Relaxed structures from a DFT study of the etch step (*O)SiF3 + HF(g) + HF(g) → *OH + HF(g) + SiF4(g) (HF breaking the last Si-O back bond, with a second HF as the proton's relay; once the site has reacted with 2 HF) on amorphous SiO2 with 4.1 OH per nm²

They can include metastable forms and reference structures, such as a clean host or a free molecule. Learned potentials proposed many of the starting structures, and made any amorphous part.

A slab (F3H13O59Si29), relaxed in r2SCAN+rVV10 with the first 34 atoms held:
104
Lattice="12.0481 0 0 -0.1842 12.0409 0 0 0 30" pbc="T T F"
H 6.495 8.504 6
H 1.397 2.37 6.221
H 5.891 4.253 6.189
H 11.44 11.547 6.235
O 0.269 11.591 6.618
O 0.771 2.226 6.933
O 8.161 3.645 7.092
H 10.633 4.226 7.212
Si 6.606 3.958 7.436
Si 6.571 8.685 7.449
Si 0.771 0.764 7.654
O 7.192 10.182 7.744
H 2.94 4.14 7.884
Si 9.444 3.98 8.027
O 5.941 2.668 8.148
O 7.549 7.546 8.092
O 5.076 8.57 8.086
O 2.237 0.405 8.21
O 6.488 5.182 8.481
O 9.145 0.083 8.704
O 11.695 0.874 8.784
O 9.067 5.368 8.81
O 3.884 10.753 8.875
O 9.703 2.679 8.951
Si 7.654 6.183 8.968
Si 7.948 10.878 9.001
Si 3.326 0.06 9.346
Si 10.2 1.178 9.301
Si 4.285 9.267 9.312
O 8.806 9.659 9.647
O 2.968 8.441 9.835
O 6.863 11.426 10.101
O 5.329 9.28 10.562
O 2.308 11.819 10.685
Si 2.945 4.269 9.351
O 2.97 5.867 9.495
Si 5.347 2.519 9.65
O 4.481 1.15 9.66
O 4.315 3.704 9.998
O 1.714 3.581 10.188
O 7.343 6.471 10.524
Si 2.87 7.022 10.59
O 6.578 2.673 10.69
O 10.268 1.044 10.905
Si 9.271 9.522 11.195
O 1.457 6.795 11.353
O 10.82 9.898 11.385
O 4.173 7.037 11.569
Si 1.283 3.247 11.729
Si 7.149 11.527 11.709
O 11.721 3.062 11.801
O 9.014 8.038 11.751
O 9.042 3.145 11.911
Si 7.689 7.131 11.949
Si 4.992 8.411 11.919
Si 10.372 2.198 12.043
Si 7.524 2.538 12
O 7.777 0.957 12.143
O 8.379 10.549 12.064
Si 2.058 0.273 12.152
O 2.04 1.897 12.245
O 0.366 11.78 12.322
O 6.44 8.02 12.502
O 1.691 4.524 12.671
Si 11.647 10.407 12.668
Si 1.219 6.078 12.789
O 5.957 11.175 12.75
O 4.01 9.237 12.895
O 8.007 6.036 13.077
O 0.605 9.212 13.066
O 6.757 3.06 13.323
O 2.797 11.604 13.278
O 11.742 6.139 13.351
O 10.411 1.479 13.489
O 2.041 7.041 13.832
H 7.226 3.65 13.947
O 10.67 10.852 13.897
Si 3.444 10.289 13.986
Si 1.292 8.42 14.313
H 6.582 1.449 14.398
Si 6.1 11.228 14.398
Si 10.754 0.309 14.537
Si 8.242 6.215 14.677
O 6.712 0.648 14.933
Si 11.295 6.551 14.882
O 9.721 6.836 14.929
O 2.359 9.481 14.91
O 7.169 10.125 14.947
O 4.645 10.772 14.941
H 8.087 10.416 14.974
O 8.089 4.668 15.159
O 0.076 0.763 15.274
O 0.094 7.907 15.286
H 7.135 8.102 15.265
O 7.152 7.144 15.405
O 9.526 0.172 15.603
O 11.568 5.35 15.934
H 0.416 0.237 16
H 8.262 4.37 16.053
H 0.418 5.086 16.136
F 8.361 2.298 16.662
Si 8.906 0.845 16.911
F 7.603 11.988 17.525
F 10.035 0.991 17.995

A slab (F5H15O59Si29), relaxed in r2SCAN+rVV10 with the first 34 atoms held:
108
Lattice="12.0481 0 0 -0.1842 12.0409 0 0 0 30" pbc="T T F"
H 6.495 8.504 6
H 1.397 2.37 6.221
H 5.891 4.253 6.189
H 11.44 11.547 6.235
O 0.269 11.591 6.618
O 0.771 2.226 6.933
O 8.161 3.645 7.092
H 10.633 4.226 7.212
Si 6.606 3.958 7.436
Si 6.571 8.685 7.449
Si 0.771 0.764 7.654
O 7.192 10.182 7.744
H 2.94 4.14 7.884
Si 9.444 3.98 8.027
O 5.941 2.668 8.148
O 7.549 7.546 8.092
O 5.076 8.57 8.086
O 2.237 0.405 8.21
O 6.488 5.182 8.481
O 9.145 0.083 8.704
O 11.695 0.874 8.784
O 9.067 5.368 8.81
O 3.884 10.753 8.875
O 9.703 2.679 8.951
Si 7.654 6.183 8.968
Si 7.948 10.878 9.001
Si 3.326 0.06 9.346
Si 10.2 1.178 9.301
Si 4.285 9.267 9.312
O 8.806 9.659 9.647
O 2.968 8.441 9.835
O 6.863 11.426 10.101
O 5.329 9.28 10.562
O 2.308 11.819 10.685
Si 2.957 4.266 9.348
O 2.985 5.864 9.491
Si 5.351 2.513 9.649
O 4.481 1.148 9.657
O 4.327 3.705 10
O 1.725 3.571 10.171
O 7.336 6.465 10.532
Si 2.871 7.02 10.582
O 6.586 2.649 10.685
O 10.272 1.059 10.906
Si 9.257 9.51 11.199
O 1.453 6.795 11.334
O 10.798 9.893 11.404
O 4.169 7.04 11.571
Si 1.286 3.248 11.712
Si 7.144 11.525 11.708
O 11.72 3.101 11.763
O 9.009 8.02 11.755
O 9.034 3.156 11.908
Si 4.981 8.415 11.92
Si 10.381 2.225 12.034
Si 7.529 2.52 11.997
Si 7.679 7.127 11.957
Si 2.031 0.264 12.147
O 7.806 0.943 12.144
O 8.334 10.506 12.067
O 2.016 1.889 12.237
O 0.344 11.766 12.302
O 6.431 8.023 12.517
O 1.728 4.522 12.643
Si 11.598 10.424 12.699
O 5.928 11.207 12.737
Si 1.235 6.069 12.768
O 4.017 9.241 12.909
O 7.986 6.041 13.103
O 0.527 9.215 13.136
O 6.736 3.015 13.315
O 11.76 6.087 13.337
O 2.76 11.588 13.274
O 10.451 1.542 13.487
O 2.035 7.049 13.809
H 7.164 3.632 13.945
O 10.602 10.916 13.883
Si 3.408 10.285 13.991
Si 1.26 8.403 14.34
H 6.618 1.448 14.414
Si 6.054 11.262 14.38
Si 10.765 0.368 14.549
H 6.959 9.226 14.646
Si 8.292 6.135 14.688
Si 11.398 6.406 14.91
O 2.349 9.454 14.917
O 7.157 10.148 14.885
O 4.604 10.807 14.936
O 6.703 0.642 14.955
O 9.809 6.542 15.036
O 7.916 4.625 15.16
O 0.124 0.748 15.251
O 0.103 7.809 15.319
O 7.37 7.299 15.363
O 9.541 0.336 15.618
H 8.351 9.926 15.797
O 11.813 5.194 15.896
H 0.367 0.157 15.974
H 8.203 4.216 15.981
H 0.683 5.036 16.118
H 7.819 7.776 16.073
F 8.997 9.479 16.381
H 10.54 10.03 16.563
F 8.305 2.358 16.75
F 11.372 10.438 16.744
Si 8.933 0.923 16.959
F 7.655 12.012 17.543
F 10.041 1.105 18.052

A slab (F5H15O59Si29), relaxed in r2SCAN+rVV10 with the first 34 atoms held:
108
Lattice="12.0481 0 0 -0.1842 12.0409 0 0 0 30" pbc="T T F"
H 6.495 8.504 6
H 1.397 2.37 6.221
H 5.891 4.253 6.189
H 11.44 11.547 6.235
O 0.269 11.591 6.618
O 0.771 2.226 6.933
O 8.161 3.645 7.092
H 10.633 4.226 7.212
Si 6.606 3.958 7.436
Si 6.571 8.685 7.449
Si 0.771 0.764 7.654
O 7.192 10.182 7.744
H 2.94 4.14 7.884
Si 9.444 3.98 8.027
O 5.941 2.668 8.148
O 7.549 7.546 8.092
O 5.076 8.57 8.086
O 2.237 0.405 8.21
O 6.488 5.182 8.481
O 9.145 0.083 8.704
O 11.695 0.874 8.784
O 9.067 5.368 8.81
O 3.884 10.753 8.875
O 9.703 2.679 8.951
Si 7.654 6.183 8.968
Si 7.948 10.878 9.001
Si 3.326 0.06 9.346
Si 10.2 1.178 9.301
Si 4.285 9.267 9.312
O 8.806 9.659 9.647
O 2.968 8.441 9.835
O 6.863 11.426 10.101
O 5.329 9.28 10.562
O 2.308 11.819 10.685
Si 2.94 4.266 9.351
O 2.966 5.864 9.495
Si 5.346 2.52 9.649
O 4.482 1.149 9.66
O 4.309 3.702 9.998
O 1.707 3.582 10.19
O 7.348 6.471 10.527
Si 2.876 7.022 10.587
O 6.577 2.682 10.685
O 10.264 1.039 10.903
Si 9.273 9.528 11.195
O 1.463 6.799 11.355
O 10.822 9.903 11.387
O 4.176 7.036 11.569
Si 1.276 3.236 11.728
Si 7.147 11.527 11.711
O 11.717 3.049 11.808
O 9.017 8.044 11.753
O 9.04 3.143 11.908
Si 4.993 8.413 11.921
Si 10.363 2.187 12.049
Si 7.519 2.544 11.998
Si 7.693 7.135 11.951
O 7.758 0.962 12.143
O 8.387 10.559 12.061
Si 2.064 0.271 12.155
O 2.047 1.896 12.243
O 0.372 11.78 12.318
O 6.441 8.021 12.502
O 1.679 4.518 12.672
Si 11.643 10.418 12.672
Si 1.215 6.07 12.777
O 5.964 11.157 12.756
O 4.002 9.229 12.896
O 8.017 6.048 13.085
O 0.595 9.204 13.059
O 6.748 3.078 13.314
O 11.731 6.144 13.33
O 2.804 11.6 13.278
O 10.384 1.462 13.486
O 2.016 7.023 13.848
H 7.219 3.659 13.944
O 10.687 10.856 13.911
Si 3.451 10.29 13.991
Si 1.301 8.425 14.29
H 6.565 1.451 14.396
Si 6.111 11.227 14.406
Si 10.773 0.32 14.558
Si 8.23 6.225 14.687
O 6.704 0.653 14.93
Si 11.284 6.515 14.859
O 2.359 9.471 14.906
O 4.656 10.755 14.942
O 9.723 6.829 14.951
O 7.193 10.14 14.959
H 8.087 10.48 15.093
O 8.067 4.681 15.169
O 0.087 0.807 15.255
O 0.07 7.914 15.275
H 7.159 8.135 15.278
O 7.154 7.173 15.404
O 9.543 0.17 15.622
O 11.594 5.335 15.911
H 0.441 0.325 16.025
H 0.413 4.934 15.99
H 8.229 4.371 16.062
H 11.437 8.897 16.279
F 8.412 2.307 16.678
Si 8.944 0.849 16.939
F 11.065 9.54 16.897
H 0.08 10.627 17.273
F 0.708 11.338 17.321
F 7.619 12.008 17.535
F 10.066 0.985 18.027

A slab (F5H15O59Si29), relaxed in r2SCAN+rVV10 with the first 34 atoms held:
108
Lattice="12.0481 0 0 -0.1842 12.0409 0 0 0 30" pbc="T T F"
H 6.495 8.504 6
H 1.397 2.37 6.221
H 5.891 4.253 6.189
H 11.44 11.547 6.235
O 0.269 11.591 6.618
O 0.771 2.226 6.933
O 8.161 3.645 7.092
H 10.633 4.226 7.212
Si 6.606 3.958 7.436
Si 6.571 8.685 7.449
Si 0.771 0.764 7.654
O 7.192 10.182 7.744
H 2.94 4.14 7.884
Si 9.444 3.98 8.027
O 5.941 2.668 8.148
O 7.549 7.546 8.092
O 5.076 8.57 8.086
O 2.237 0.405 8.21
O 6.488 5.182 8.481
O 9.145 0.083 8.704
O 11.695 0.874 8.784
O 9.067 5.368 8.81
O 3.884 10.753 8.875
O 9.703 2.679 8.951
Si 7.654 6.183 8.968
Si 7.948 10.878 9.001
Si 3.326 0.06 9.346
Si 10.2 1.178 9.301
Si 4.285 9.267 9.312
O 8.806 9.659 9.647
O 2.968 8.441 9.835
O 6.863 11.426 10.101
O 5.329 9.28 10.562
O 2.308 11.819 10.685
Si 2.944 4.269 9.352
O 2.976 5.867 9.498
O 4.482 1.149 9.66
Si 5.348 2.519 9.651
O 4.309 3.699 9.999
O 1.706 3.593 10.19
O 7.35 6.471 10.526
Si 2.878 7.024 10.59
O 6.578 2.682 10.689
O 10.262 1.037 10.905
Si 9.283 9.526 11.189
O 1.461 6.798 11.352
O 10.838 9.888 11.364
O 4.171 7.044 11.578
Si 1.27 3.245 11.726
O 9.022 8.044 11.748
Si 7.157 11.516 11.715
O 11.712 3.054 11.804
O 9.04 3.129 11.927
Si 7.699 7.136 11.949
Si 4.997 8.418 11.925
Si 7.515 2.538 12.007
O 8.414 10.571 12.049
Si 2.052 0.279 12.147
Si 10.368 2.178 12.055
O 7.745 0.955 12.151
O 2.038 1.903 12.24
O 0.36 11.787 12.307
O 6.444 8.017 12.501
O 1.669 4.522 12.677
Si 11.645 10.414 12.651
Si 1.214 6.077 12.778
O 5.99 11.115 12.768
O 4.01 9.24 12.904
O 0.619 9.215 13.036
O 8.035 6.049 13.08
O 6.748 3.076 13.323
O 11.733 6.166 13.338
O 2.788 11.611 13.27
O 10.425 1.452 13.494
O 2.026 7.029 13.842
H 7.228 3.654 13.948
O 10.674 10.83 13.886
Si 3.452 10.312 13.984
Si 1.319 8.437 14.271
H 6.603 1.402 14.414
Si 6.129 11.186 14.418
Si 10.754 0.279 14.553
Si 8.241 6.224 14.684
O 6.766 0.603 14.94
Si 11.283 6.55 14.864
O 2.362 9.489 14.902
O 7.142 10.033 14.928
O 4.633 10.816 14.939
O 9.723 6.859 14.955
O 8.12 4.673 15.155
H 7.101 8.094 15.246
O 0.095 0.701 15.276
O 0.083 7.949 15.263
O 7.135 7.135 15.398
O 9.543 0.186 15.629
H 7.815 10.191 15.61
O 11.609 5.382 15.927
H 0.389 0.152 16.008
H 0.423 4.968 15.974
H 8.256 4.369 16.055
H 11.635 9.072 16.176
F 8.436 2.34 16.659
F 11.368 9.844 16.703
Si 8.907 0.86 16.926
H 9.815 9.732 16.874
F 8.874 9.653 16.956
F 7.713 0.041 17.505
F 10.003 0.954 18.047

A slab (F5H15O59Si29), relaxed in r2SCAN+rVV10 with the first 34 atoms held:
108
Lattice="12.0481 0 0 -0.1842 12.0409 0 0 0 30" pbc="T T F"
H 6.495 8.504 6
H 1.397 2.37 6.221
H 5.891 4.253 6.189
H 11.44 11.547 6.235
O 0.269 11.591 6.618
O 0.771 2.226 6.933
O 8.161 3.645 7.092
H 10.633 4.226 7.212
Si 6.606 3.958 7.436
Si 6.571 8.685 7.449
Si 0.771 0.764 7.654
O 7.192 10.182 7.744
H 2.94 4.14 7.884
Si 9.444 3.98 8.027
O 5.941 2.668 8.148
O 7.549 7.546 8.092
O 5.076 8.57 8.086
O 2.237 0.405 8.21
O 6.488 5.182 8.481
O 9.145 0.083 8.704
O 11.695 0.874 8.784
O 9.067 5.368 8.81
O 3.884 10.753 8.875
O 9.703 2.679 8.951
Si 7.654 6.183 8.968
Si 7.948 10.878 9.001
Si 3.326 0.06 9.346
Si 10.2 1.178 9.301
Si 4.285 9.267 9.312
O 8.806 9.659 9.647
O 2.968 8.441 9.835
O 6.863 11.426 10.101
O 5.329 9.28 10.562
O 2.308 11.819 10.685
Si 2.941 4.266 9.351
O 2.966 5.864 9.495
Si 5.346 2.52 9.649
O 4.482 1.15 9.659
O 4.31 3.702 9.998
O 1.708 3.581 10.19
O 7.35 6.471 10.527
Si 2.876 7.022 10.587
O 6.577 2.681 10.686
O 10.263 1.039 10.903
Si 9.273 9.528 11.195
O 1.463 6.8 11.354
O 10.823 9.902 11.383
O 4.176 7.036 11.568
Si 1.277 3.236 11.728
Si 7.148 11.527 11.711
O 11.718 3.049 11.807
O 9.017 8.044 11.754
O 9.04 3.142 11.91
Si 4.992 8.412 11.92
Si 10.364 2.186 12.049
Si 7.519 2.543 11.999
Si 7.693 7.136 11.951
O 7.757 0.961 12.145
O 8.388 10.56 12.06
Si 2.063 0.271 12.155
O 2.047 1.896 12.244
O 0.371 11.78 12.317
O 6.441 8.021 12.502
O 1.679 4.518 12.672
Si 11.643 10.417 12.668
Si 1.214 6.07 12.776
O 5.964 11.155 12.756
O 4 9.229 12.894
O 8.017 6.05 13.088
O 0.596 9.205 13.057
O 6.747 3.077 13.314
O 11.729 6.144 13.327
O 2.803 11.6 13.278
O 10.387 1.461 13.486
O 2.014 7.022 13.849
H 7.215 3.66 13.945
O 10.683 10.853 13.906
Si 3.45 10.288 13.99
Si 1.299 8.425 14.29
H 6.565 1.449 14.395
Si 6.11 11.224 14.405
Si 10.77 0.315 14.556
Si 8.229 6.227 14.691
O 6.701 0.651 14.931
Si 11.287 6.512 14.858
O 2.358 9.47 14.905
O 4.656 10.752 14.941
O 9.726 6.819 14.957
O 7.194 10.139 14.959
H 8.087 10.48 15.095
O 8.054 4.685 15.174
O 0.083 0.794 15.259
O 0.065 7.916 15.272
H 7.167 8.146 15.277
O 7.161 7.184 15.407
O 9.535 0.167 15.617
O 11.609 5.333 15.908
H 0.414 0.321 16.044
H 0.43 4.935 15.979
H 8.209 4.379 16.07
H 11.386 8.905 16.249
F 8.406 2.304 16.676
Si 8.94 0.846 16.935
F 10.981 9.541 16.851
H -0.017 10.626 17.292
F 0.611 11.333 17.369
F 7.619 12.004 17.536
F 10.066 0.983 18.018

A slab (H14O59Si28), relaxed in r2SCAN+rVV10 with the first 34 atoms held:
101
Lattice="12.0481 0 0 -0.1842 12.0409 0 0 0 30" pbc="T T F"
H 6.495 8.504 6
H 1.397 2.37 6.221
H 5.891 4.253 6.189
H 11.44 11.547 6.235
O 0.269 11.591 6.618
O 0.771 2.226 6.933
O 8.161 3.645 7.092
H 10.633 4.226 7.212
Si 6.606 3.958 7.436
Si 6.571 8.685 7.449
Si 0.771 0.764 7.654
O 7.192 10.182 7.744
H 2.94 4.14 7.884
Si 9.444 3.98 8.027
O 5.941 2.668 8.148
O 7.549 7.546 8.092
O 5.076 8.57 8.086
O 2.237 0.405 8.21
O 6.488 5.182 8.481
O 9.145 0.083 8.704
O 11.695 0.874 8.784
O 9.067 5.368 8.81
O 3.884 10.753 8.875
O 9.703 2.679 8.951
Si 7.654 6.183 8.968
Si 7.948 10.878 9.001
Si 3.326 0.06 9.346
Si 10.2 1.178 9.301
Si 4.285 9.267 9.312
O 8.806 9.659 9.647
O 2.968 8.441 9.835
O 6.863 11.426 10.101
O 5.329 9.28 10.562
O 2.308 11.819 10.685
Si 2.941 4.27 9.352
O 2.976 5.867 9.496
Si 5.344 2.519 9.648
O 4.484 1.148 9.66
O 4.309 3.7 9.999
O 1.706 3.588 10.191
O 7.348 6.467 10.528
Si 2.871 7.023 10.591
O 6.578 2.68 10.685
O 10.259 1.04 10.904
Si 9.284 9.525 11.193
O 1.456 6.791 11.349
O 10.835 9.891 11.372
O 4.17 7.042 11.574
Si 1.276 3.247 11.731
Si 7.155 11.523 11.709
O 11.717 3.049 11.81
O 9.016 8.042 11.752
O 9.041 3.14 11.915
Si 7.692 7.135 11.95
Si 4.992 8.415 11.922
Si 7.523 2.542 11.994
Si 2.052 0.276 12.149
Si 10.368 2.182 12.054
O 8.398 10.562 12.056
O 7.753 0.96 12.151
O 2.044 1.902 12.242
O 0.362 11.788 12.316
O 6.442 8.024 12.5
O 1.681 4.524 12.676
Si 11.653 10.408 12.663
Si 1.216 6.081 12.787
O 5.974 11.15 12.758
O 4.018 9.245 12.902
O 0.631 9.219 13.046
O 8.004 6.046 13.09
O 6.75 3.069 13.318
O 11.737 6.145 13.348
O 2.794 11.611 13.275
O 10.393 1.457 13.491
O 2.04 7.041 13.83
H 7.195 3.692 13.92
O 10.672 10.819 13.885
Si 3.439 10.299 13.985
Si 1.296 8.428 14.304
H 6.536 1.457 14.375
Si 6.102 11.223 14.402
Si 10.625 0.257 14.553
Si 8.231 6.276 14.686
O 6.728 0.665 14.909
Si 11.29 6.57 14.875
O 9.719 6.873 14.929
O 2.365 9.482 14.911
O 4.637 10.801 14.939
O 7.177 10.161 14.998
O 8.044 4.746 15.234
H 8.051 10.544 15.196
O 0.092 7.924 15.273
H 7.173 8.2 15.258
H 8.514 0.582 15.357
O 11.944 0.692 15.394
O 7.157 7.238 15.391
O 9.324 0.063 15.503
O 11.552 5.371 15.931
H 0.372 4.971 16
H 0.187 0.118 16.104
H 8.071 4.584 16.178

A slab (H14O59Si28), relaxed in r2SCAN+rVV10 with the first 34 atoms held:
101
Lattice="12.0481 0 0 -0.1842 12.0409 0 0 0 30" pbc="T T F"
H 6.495 8.504 6
H 1.397 2.37 6.221
H 5.891 4.253 6.189
H 11.44 11.547 6.236
O 0.269 11.59 6.618
O 0.771 2.226 6.933
O 8.161 3.645 7.092
H 10.634 4.226 7.212
Si 6.606 3.958 7.436
Si 6.571 8.685 7.449
Si 0.771 0.764 7.654
O 7.192 10.182 7.744
H 2.94 4.14 7.884
Si 9.444 3.98 8.027
O 5.941 2.668 8.148
O 7.549 7.546 8.092
O 5.076 8.57 8.086
O 2.237 0.405 8.21
O 6.488 5.182 8.481
O 9.145 0.083 8.704
O 11.695 0.874 8.784
O 9.067 5.368 8.81
O 3.884 10.753 8.875
O 9.703 2.679 8.951
Si 7.654 6.183 8.968
Si 7.948 10.878 9
Si 3.326 0.06 9.346
Si 10.2 1.178 9.301
Si 4.285 9.267 9.312
O 8.806 9.659 9.647
O 2.968 8.441 9.835
O 6.863 11.426 10.101
O 5.329 9.28 10.562
O 2.308 11.819 10.685
Si 2.94 4.27 9.353
O 2.974 5.867 9.497
Si 5.344 2.52 9.648
O 4.484 1.148 9.661
O 4.309 3.701 9.999
O 1.707 3.587 10.191
O 7.348 6.468 10.527
Si 2.87 7.023 10.592
O 6.578 2.68 10.686
O 10.26 1.04 10.904
Si 9.284 9.525 11.192
O 1.457 6.794 11.353
O 10.836 9.891 11.373
O 4.171 7.042 11.574
Si 1.277 3.247 11.732
Si 7.156 11.522 11.709
O 11.718 3.05 11.811
O 9.016 8.042 11.752
O 9.042 3.139 11.916
Si 7.692 7.135 11.949
Si 4.992 8.415 11.921
Si 7.523 2.542 11.994
Si 2.054 0.276 12.149
Si 10.369 2.183 12.054
O 8.399 10.562 12.056
O 7.754 0.959 12.151
O 2.045 1.902 12.243
O 0.364 11.787 12.319
O 6.442 8.024 12.501
O 1.683 4.525 12.675
Si 11.653 10.408 12.664
Si 1.218 6.081 12.79
O 5.975 11.149 12.758
O 4.018 9.244 12.901
O 0.629 9.219 13.05
O 8.004 6.045 13.088
O 6.751 3.069 13.318
O 2.798 11.612 13.274
O 11.74 6.146 13.353
O 10.394 1.456 13.491
O 2.043 7.043 13.832
H 7.202 3.685 13.924
O 10.67 10.82 13.885
Si 3.442 10.299 13.985
Si 1.299 8.429 14.305
H 6.533 1.455 14.375
Si 6.105 11.222 14.402
Si 10.624 0.258 14.554
Si 8.236 6.266 14.684
O 6.728 0.665 14.909
Si 11.295 6.572 14.88
O 9.723 6.864 14.928
O 2.367 9.484 14.911
O 4.639 10.799 14.939
O 7.18 10.16 14.998
O 8.058 4.733 15.224
H 8.053 10.545 15.196
O 0.097 7.925 15.278
H 7.173 8.184 15.262
H 8.514 0.583 15.359
O 11.943 0.692 15.397
O 7.161 7.222 15.395
O 9.324 0.064 15.506
O 11.56 5.377 15.941
H 0.155 0.143 16.139
H 0.407 5.076 16.108
H 8.146 4.554 16.162

A slab (H14O59Si28), relaxed in r2SCAN+rVV10 with the first 34 atoms held:
101
Lattice="12.0481 0 0 -0.1842 12.0409 0 0 0 30" pbc="T T F"
H 6.495 8.504 6
H 1.397 2.37 6.221
H 5.891 4.253 6.189
H 11.44 11.547 6.235
O 0.269 11.591 6.618
O 0.771 2.226 6.933
O 8.161 3.645 7.092
H 10.633 4.226 7.212
Si 6.606 3.958 7.436
Si 6.571 8.685 7.449
Si 0.771 0.764 7.654
O 7.192 10.182 7.744
H 2.94 4.14 7.884
Si 9.444 3.98 8.027
O 5.941 2.668 8.148
O 7.549 7.546 8.092
O 5.076 8.57 8.086
O 2.237 0.405 8.21
O 6.488 5.182 8.481
O 9.145 0.083 8.704
O 11.695 0.874 8.784
O 9.067 5.368 8.81
O 3.884 10.753 8.875
O 9.703 2.679 8.951
Si 7.654 6.183 8.968
Si 7.948 10.878 9.001
Si 3.326 0.06 9.346
Si 10.2 1.178 9.301
Si 4.285 9.267 9.312
O 8.806 9.659 9.647
O 2.968 8.441 9.835
O 6.863 11.426 10.101
O 5.329 9.28 10.562
O 2.308 11.819 10.685
Si 2.964 4.267 9.347
O 2.977 5.867 9.477
Si 5.35 2.514 9.648
O 4.478 1.153 9.654
O 4.338 3.715 9.998
O 1.745 3.57 10.182
O 7.31 6.474 10.517
Si 2.866 7.016 10.574
O 6.585 2.635 10.686
O 10.272 1.033 10.903
Si 9.211 9.518 11.219
O 1.447 6.789 11.325
O 10.736 9.934 11.462
O 4.17 7.023 11.554
O 11.736 3.075 11.744
Si 1.298 3.239 11.718
Si 7.095 11.548 11.71
O 8.982 8.019 11.755
O 9.068 3.147 11.856
Si 7.665 7.103 11.95
Si 4.976 8.401 11.913
Si 10.4 2.203 12.025
Si 7.562 2.534 11.973
O 8.235 10.47 12.099
Si 2.039 0.257 12.154
O 7.804 0.951 12.177
O 2.036 1.886 12.247
O 0.346 11.773 12.307
O 6.411 7.982 12.542
O 1.692 4.524 12.659
Si 11.575 10.457 12.737
O 5.814 11.304 12.668
Si 1.209 6.076 12.763
O 3.992 9.209 12.893
O 7.986 5.976 13.043
O 0.502 9.23 13.149
O 6.827 3.161 13.274
O 11.728 6.129 13.321
O 2.763 11.563 13.275
O 10.449 1.551 13.487
O 2.017 7.051 13.799
H 7.423 3.572 13.933
O 10.612 10.961 13.941
Si 3.416 10.257 13.989
H 6.114 1.878 14.214
Si 1.253 8.405 14.331
Si 5.837 11.642 14.294
H 7.726 10.429 14.439
Si 10.762 0.426 14.616
Si 8.312 6.042 14.633
O 5.726 1.117 14.685
Si 11.263 6.524 14.849
O 9.693 6.859 14.873
H 6.452 7.243 14.939
O 2.349 9.438 14.92
O 4.636 10.743 14.917
O 7.279 11.153 14.893
O 8.452 4.488 15.104
O 0.177 0.825 15.207
O 0.097 7.822 15.323
O 7.11 6.754 15.438
H 9.262 4.194 15.532
H 8.813 0.044 15.63
O 9.676 0.461 15.798
O 11.422 5.251 15.847
H 0.232 4.848 15.989
H 0.424 0.449 16.054
